Relaxed structures: amorphous Co57B34Fe9

A learned potential made each cell by melting and quenching, and DFT then relaxed it at 0 K.

A cell of the glass, with its volume free (B34Co56Fe9), relaxed in r2SCAN:
99
Lattice="9.6139 0 0 0 9.6139 0 0 0 9.6139" pbc="T T T"
Co 2.661 0.976 0.099
Fe 7.251 1.087 0.132
Co 7.81 6.864 0.325
Co 5.224 7.349 0.354
Co 2.78 7.637 0.366
B 5.875 5.402 0.544
Co 0.115 1.148 0.558
Co 1.791 5.279 0.628
B 9.313 5.348 0.65
Fe 3.379 3.293 0.911
B 4.066 9.214 1.007
Co 5.056 1.414 1.114
B 7.098 2.79 1.352
Co 8.542 8.984 1.55
Co 7.583 4.8 1.559
Co 0.452 7.074 1.735
Fe 6.184 8.896 1.744
Co 4.261 5.71 1.907
B 6.295 6.527 1.894
Co 1.536 9.307 1.869
B 3.326 0.821 2.14
Co 5.463 3.572 2.087
Co 9.012 2.863 2.2
B 2.416 6.485 2.22
Co 1.689 2.112 2.309
B 0.274 5.001 2.315
Co 3.676 8.072 2.602
B 9.602 0.861 2.661
Co 7.06 1.414 2.813
B 7.241 3.485 3.124
Co 2.454 4.561 3.115
Fe 8.09 6.973 3.087
B 1.783 7.866 3.194
Co 3.891 2.407 3.458
B 0.691 3.642 3.462
Co 6.183 5.334 3.499
B 7.288 9.11 3.511
Co 4.977 0.375 3.559
B 4.424 4.37 3.592
Co 5.909 7.659 3.78
Co 0.107 8.714 3.891
Co 2.526 0.329 4.038
Co 8.6 4.761 3.955
Co 0.905 6.241 3.972
B 2.133 2.833 4.205
B 8.32 0.641 4.287
Co 4.049 6.198 4.34
B 4.191 8.339 4.528
Fe 0.56 1.562 4.604
Co 5.908 3.31 4.762
Co 8.159 2.688 4.948
B 2.355 5.604 5.209
B 9.044 6.824 5.212
Co 2.355 7.819 5.167
Co 6.446 0.901 5.274
Co 7.681 8.367 5.334
Co 1.015 4.098 5.355
B 4.53 1.971 5.54
Co 3.643 3.967 5.489
Co 7.112 5.961 5.496
B 5.265 5.23 5.816
Co 3.997 0.057 5.964
B 1.905 0.024 6.096
Co 2.395 2 6.075
B 8.992 5.115 6.085
Fe 5.412 7.646 6.184
Co 8.695 0.72 6.342
Co 0.254 8.404 6.478
Co 1.049 6.241 6.575
Co 3.575 6.085 6.768
B 5.347 1.073 6.981
Co 0.034 2.878 7.101
Co 7.481 4.343 7.171
B 4.573 4.36 7.335
Co 7.032 2.191 7.355
Fe 8.085 7.007 7.38
Co 6.796 9.363 7.461
B 2.959 0.678 7.633
Co 2.437 8.235 7.628
Co 2.228 4.248 7.692
Co 4.167 2.505 7.763
Co 0.99 0.717 7.852
Co 5.909 5.818 7.916
B 2.202 2.28 8.14
B 5.944 7.788 8.195
B 8.707 1.421 8.283
Co 9.544 5.017 8.267
B 4.116 7.26 8.283
B 2.362 6.249 8.402
Co 4.547 9.372 8.605
B 5.604 1.545 8.693
Co 8.82 8.989 8.686
Fe 0.552 7.131 8.978
Co 4.001 5.185 9.152
Fe 8.381 3.309 9.325
Co 5.983 3.543 9.273
B 6.93 8.632 9.401
B 1.201 9.05 9.48
Co 1.112 3.129 9.59

A cell of the glass, with its volume free (B34Co58Fe9), relaxed in r2SCAN:
101
Lattice="9.6803 0 0 0 9.6803 0 0 0 9.6803" pbc="T T T"
B 0.46 6.682 0.047
B 2.359 6.438 0.074
Co 1.253 8.616 0.332
B 0.99 0.906 0.399
Co 5.138 6.37 0.528
B 6.482 0.924 0.624
Co 1.245 4.559 0.563
Co 4.512 0.699 0.815
Co 8.472 3.674 0.776
Co 8.643 8.014 0.764
B 7.148 6.486 0.892
Co 3.497 8.01 0.964
Co 8.474 0.937 1.077
B 4.87 4.399 1.223
Co 6.274 8.506 1.255
Co 3.367 3.121 1.496
Co 5.97 2.709 1.631
Co 0.814 2.39 1.725
Co 8.905 5.815 1.777
Co 1.368 6.802 1.821
Co 2.434 0.479 1.972
Fe 3.338 5.642 2.01
Co 6.568 5.09 2.216
B 0.32 4.308 2.363
B 1.281 8.658 2.418
B 7.983 9.044 2.43
B 7.493 7.247 2.536
B 4.56 8.96 2.455
B 4.412 1.857 2.634
Fe 6.347 0.568 2.804
B 2.057 3.992 2.825
Co 7.965 2.526 2.951
Co 5.401 7.127 2.97
B 8.468 4.434 3.313
Co 9.38 7.823 3.252
Fe 9.424 0.718 3.406
Co 4.468 3.941 3.436
Co 3.003 7.898 3.352
Co 2.472 2.16 3.577
B 6.652 4.043 3.86
Co 1.333 5.632 3.853
Co 4.061 0.544 4.018
B 5.618 5.505 3.993
Co 0.413 3.273 4.062
B 5.05 8.541 4.235
Co 5.864 2.278 4.323
Co 1.632 9.413 4.33
Co 7.713 5.972 4.36
Co 7.198 8.467 4.379
Fe 3.581 6.006 4.569
B 9.612 6.756 4.827
B 5.838 0.344 4.932
B 9.45 4.911 4.987
Co 7.752 1.003 5.195
B 4.128 2.555 5.212
Co 2.556 3.865 5.175
Co 7.964 3.442 5.272
Co 5.623 6.98 5.499
Co 9.349 8.679 5.606
Co 0.357 1.494 5.705
Fe 5.537 4.436 5.78
Co 3.647 8.662 5.8
Co 2.642 1.313 5.877
Co 1.62 7.237 5.891
B 1.509 5.309 5.997
B 7.129 5.883 6.33
B 1.706 9.158 6.362
Co 9.1 6.053 6.58
Co 0.382 3.763 6.694
Fe 5.988 2.104 6.778
Co 5.953 9.336 6.762
B 8.392 2.351 6.926
Co 3.577 5.746 6.903
B 4.615 7.574 7.141
Co 7.553 7.754 7.125
Co 3.596 3.164 7.173
Co 8.619 0.449 7.327
B 1.698 2.301 7.359
Fe 7.571 4.192 7.533
Fe 3.85 0.7 7.764
B 5.214 4.206 7.821
Co 5.854 6.137 7.847
Co 0.128 7.961 7.942
Co 1.387 0.412 8.013
Co 1.331 5.75 8.067
Fe 2.743 7.88 8.103
B 1.71 3.77 8.331
B 5.739 0.763 8.614
B 9.565 4.38 8.592
Co 0.04 2.329 8.797
Co 7.329 2.192 8.895
Co 5.043 8.461 8.852
Co 7.35 9.358 8.943
Co 8.363 6.018 8.959
Co 4.93 2.615 9.103
B 9.383 0.001 9.2
Co 3.553 4.752 9.158
B 6.828 7.455 9.155
Co 2.513 2.145 9.317
B 2.816 0.034 9.548
Co 6.375 4.454 9.542

A cell of the glass, with its volume free (B34Co56Fe9), relaxed in r2SCAN:
99
Lattice="9.6253 0 0 0 9.6253 0 0 0 9.6253" pbc="T T T"
Co 4.473 3.846 0.009
Co 3.922 0.855 0.123
Co 7.184 2.42 0.08
B 0.763 5.112 0.093
B 7.768 8.427 0.067
Co 2.601 5.839 0.221
Co 8.677 6.406 0.293
Co 5.973 7.298 0.317
Co 2.532 8.314 0.441
Co 0.134 8.727 0.392
Fe 6.246 0.205 0.595
Co 9.023 3.859 0.718
B 4.517 8.654 0.668
Co 0.183 1.564 0.909
B 5.359 2.097 0.927
Co 1.887 3.448 0.992
B 8.198 0.38 1.111
B 2.294 1.446 1.061
B 7.583 4.959 1.362
B 1.487 9.589 1.713
Fe 4.02 6.85 1.787
B 2.924 4.899 1.921
Co 6.138 3.655 2.007
Co 7.929 8.163 2.11
Fe 3.76 2.718 2.173
Co 0.753 5.286 2.181
B 8.578 6.189 2.24
Co 3.45 0.041 2.353
B 9.424 0.1 2.449
Co 0.736 7.674 2.353
B 0.235 3.28 2.454
Fe 6.421 6.116 2.494
Co 5.532 8.481 2.631
Co 8.216 1.915 2.686
Co 5.519 1.266 2.827
Co 1.378 1.727 2.914
Co 4.425 4.885 3.17
Co 8.124 4.359 3.278
Fe 2.383 6.408 3.612
B 3.697 8.022 3.601
B 6.662 2.712 3.689
Co 2.296 3.928 3.689
B 7.01 7.653 3.863
B 9.013 8.606 3.882
Fe 1.822 9.121 3.973
Co 8.934 6.638 4.112
Co 7.055 0.021 4.192
Co 3.302 1.661 4.307
Co 9.391 0.82 4.462
B 7.019 5.96 4.503
Co 0.247 3.373 4.591
Co 5.14 6.869 4.572
B 4.098 3.387 4.818
Co 5.988 4.286 4.819
Co 4.531 9.371 4.782
B 1.438 1.714 4.966
Co 5.58 1.828 5.239
Co 7.842 2.505 5.301
Co 1.15 5.59 5.518
Fe 3.659 5.321 5.618
Co 2.993 7.707 5.673
Co 0.419 8.23 5.68
Co 8.202 4.994 5.83
Co 7.261 7.531 5.881
B 6.123 9.5 6.034
Co 2.261 3.254 6.072
B 3.773 1.848 6.203
Fe 8.171 0.135 6.301
B 9.08 6.647 6.342
Co 2.243 0.425 6.391
B 5.076 7.945 6.373
B 6.736 3.665 6.57
B 0.289 4 6.567
Co 0.202 1.88 6.766
Co 4.787 3.43 6.92
Co 5.803 5.862 6.981
B 2.319 6.43 7.017
Co 4.597 0.366 7.292
B 0.344 9.503 7.328
Co 6.725 1.659 7.389
B 7.926 5.958 7.796
Co 8.263 3.812 7.889
Co 3.11 4.851 7.876
Co 0.51 5.785 7.867
Co 8.772 7.85 7.918
Co 1.601 8.05 7.871
Fe 6.457 8.608 7.983
Co 3.07 2.343 8.135
Co 4.024 7.413 8.08
B 6.219 3.473 8.292
B 3.082 9.282 8.325
Co 1.082 3.509 8.387
Co 8.464 0.554 8.655
B 5.207 2.013 8.725
Co 1.443 0.815 8.751
B 9.155 2.37 8.861
B 4.801 5.767 8.956
Co 6.673 5.076 9.276
B 0.981 6.977 9.541

A cell of the glass, with its volume free (B34Co58Fe9), relaxed in r2SCAN:
101
Lattice="9.7037 0 0 0 9.7037 0 0 0 9.7037" pbc="T T T"
Co 9.514 3.267 0.186
Co 8.932 5.669 0.191
Fe 6.464 6.187 0.177
B 5.762 8.219 0.15
Co 7.936 8.003 0.316
Co 5.494 2.006 0.51
Co 2.891 3.824 0.477
B 7.625 2.152 0.626
B 9.52 9.164 0.612
B 1.519 2.211 0.674
B 4.363 5.312 0.652
B 1.118 4.902 0.841
Co 2.585 6.378 0.821
Co 7.063 4.044 0.942
B 5.577 0.035 0.968
Co 2.924 0.882 1.259
B 4.798 3.761 1.31
B 4.87 6.798 1.327
Co 4.019 8.52 1.322
Co 1.506 8.487 1.62
Co 7.501 0.502 1.731
Co 0.413 0.987 1.754
B 9.181 4.53 1.789
Co 6.381 7.986 2.208
Co 1.156 3.384 2.298
Co 0.683 6.199 2.335
Co 8.472 2.715 2.443
Co 7.895 6.09 2.35
Co 3.54 2.536 2.622
Co 5.576 5.258 2.553
Co 8.915 8.405 2.626
Fe 3.147 4.917 2.726
Fe 5.945 2.745 2.761
Co 5.16 0.443 2.909
B 2.432 7.04 2.947
B 7.346 4.269 3.147
Fe 4.411 7.205 3.365
Co 2.93 9.131 3.415
B 0.86 9.478 3.368
B 7.111 1.321 3.526
Co 9.386 4.662 3.845
Co 9.005 0.953 3.861
B 9.092 6.66 3.916
B 7.396 7.331 3.902
Fe 1.799 1.553 4.083
B 0.158 2.784 4.148
B 1.785 3.7 4.187
Co 1.039 7.726 4.271
B 5.974 3.922 4.408
Co 7.029 9.274 4.452
B 4.937 9.008 4.586
Co 2.066 5.621 4.747
Co 3.894 3.213 4.82
Co 7.868 2.955 4.879
Fe 5.666 1.627 5.045
Fe 7.319 5.422 5.033
Fe 4.631 5.428 5.076
Co 3.557 0.585 5.342
Co 3.419 7.682 5.372
Co 5.971 7.449 5.494
B 9.632 1.73 5.623
Co 8.489 7.421 5.632
Co 9.668 9.386 5.627
B 1.937 8.963 5.722
Co 9.601 5.078 6.124
Co 2.017 3.694 6.3
B 7.328 8.863 6.445
Co 6.017 3.454 6.45
Co 7.692 1.146 6.622
Co 1.739 1.176 6.599
Co 5.375 9.616 6.708
B 4.165 4.157 6.793
Co 0.999 7.133 6.753
B 7.81 4.257 6.901
Co 3.175 5.888 7.03
B 4.601 7.486 7.019
Co 3.942 2.165 7.204
Co 9.521 2.865 7.248
Fe 5.818 5.707 7.271
B 1.014 9.099 7.319
B 9.645 0.86 7.362
Co 2.948 8.596 7.532
B 5.789 1.685 7.749
Co 8.226 6.356 7.738
Co 8.776 8.759 7.87
Co 6.437 7.855 7.967
B 3.051 4.018 8.139
B 8.965 4.489 8.242
Co 1.811 2.481 8.476
Co 7.307 2.806 8.461
Co 1.256 5.055 8.487
B 2.314 6.857 8.51
B 7.214 4.751 8.675
Co 5.052 4.076 8.823
Co 4.176 0.307 8.962
Co 6.7 0.301 8.954
Co 4.31 7.039 8.991
Co 1.422 0.189 9.13
Co 8.897 1.075 9.206
Co 0.555 7.446 9.309
B 2.679 8.333 9.565
